Relaxed surfaces of SrCu4Al (Cmmm)

Miller indices refer to the conventional cell with roughly a = 5.3 Å, b = 9.2 Å, c = 4.1 Å. A slab's termination, or an adsorbate's site, needn't be the most stable one. Unless it was free, the lattice is the bulk crystal's, which may come from another functional.

A (110) slab (2 Al, 8 Cu and 2 Sr atoms), relaxed in r2SCAN with the first 5 atoms held:
12
Lattice="4.0546 0 0 0 5.2354 0 0 0 23.1132" pbc="T T F"
Cu 2.027 0.186 10.777
Sr 0 2.804 10.777
Cu 0 0.225 12.336
Cu 2.027 1.588 13.095
Al 2.027 4.205 13.095
Cu 0 2.783 7.963
Al 2.027 1.413 8.42
Cu 2.027 4.04 8.56
Cu 0 0.143 8.994
Cu 0 2.894 13.804
Cu 2.027 2.906 15.175
Sr 0 0.29 15.597

A (110) slab (2 Al, 8 Cu and 2 Sr atoms), relaxed in r2SCAN with the first 6 atoms held:
12
Lattice="4.0546 0 0 0 5.2354 0 0 0 23.1132" pbc="T T F"
Cu 0 2.783 6.713
Al 2.027 1.413 7.17
Cu 2.027 4.04 7.31
Cu 0 0.143 7.744
Cu 2.027 0.186 9.527
Sr 0 2.804 9.527
Cu 0 0.241 11.178
Cu 2.027 1.535 11.829
Al 2.027 4.232 11.835
Cu 0 2.87 12.527
Cu 2.027 2.887 13.895
Sr 0 0.265 14.363

A (110) slab with H added as an adsorbate (4 Al, 16 Cu, 1 H and 4 Sr atoms), relaxed in r2SCAN with the first 12 atoms held:
25
Lattice="4.0546 5.2354 0 -4.0546 5.2354 0 0 0 23.1132" pbc="T T F"
Cu 0 2.783 6.713
Cu 0 8.019 6.713
Al -2.027 6.648 7.17
Al 2.027 6.648 7.17
Cu -2.027 4.04 7.31
Cu 2.027 4.04 7.31
Cu 0 0.143 7.744
Cu 0 5.379 7.744
Sr 0 2.804 9.527
Cu -2.027 5.421 9.527
Cu 2.027 5.421 9.527
Sr 0 8.039 9.527
Cu 0.011 0.221 11.18
Cu -0.011 5.456 11.18
Al 2.027 4.242 11.845
Cu -2.027 6.755 11.824
Cu 2.027 6.774 11.779
Al -2.027 4.187 11.945
Cu 0.009 2.88 12.513
Cu -0.009 8.116 12.513
Cu 2.027 2.855 13.881
Cu -2.027 2.781 13.977
Sr -0.059 0.323 14.363
Sr 0.059 5.559 14.363
H 2.027 6.93 15.185

A (110) slab with H added as an adsorbate (4 Al, 16 Cu, 1 H and 4 Sr atoms), relaxed in r2SCAN with the first 12 atoms held:
25
Lattice="4.0546 5.2354 0 -4.0546 5.2354 0 0 0 23.1132" pbc="T T F"
Cu 0 2.783 6.713
Cu 0 8.019 6.713
Al -2.027 6.648 7.17
Al 2.027 6.648 7.17
Cu -2.027 4.04 7.31
Cu 2.027 4.04 7.31
Cu 0 0.143 7.744
Cu 0 5.379 7.744
Sr 0 2.804 9.527
Cu -2.027 5.421 9.527
Cu 2.027 5.421 9.527
Sr 0 8.039 9.527
Cu 0 0.301 11.218
Cu 0 5.424 11.178
Al -2.066 4.231 11.837
Al 2.066 4.231 11.837
Cu -1.974 6.77 11.834
Cu 1.974 6.77 11.834
Cu 0 2.859 12.442
Cu 0 8.124 12.658
Cu -1.909 2.905 13.922
Cu 1.909 2.905 13.922
H 0 2.865 14.276
Sr 0 5.531 14.341
Sr 0 0.257 14.355
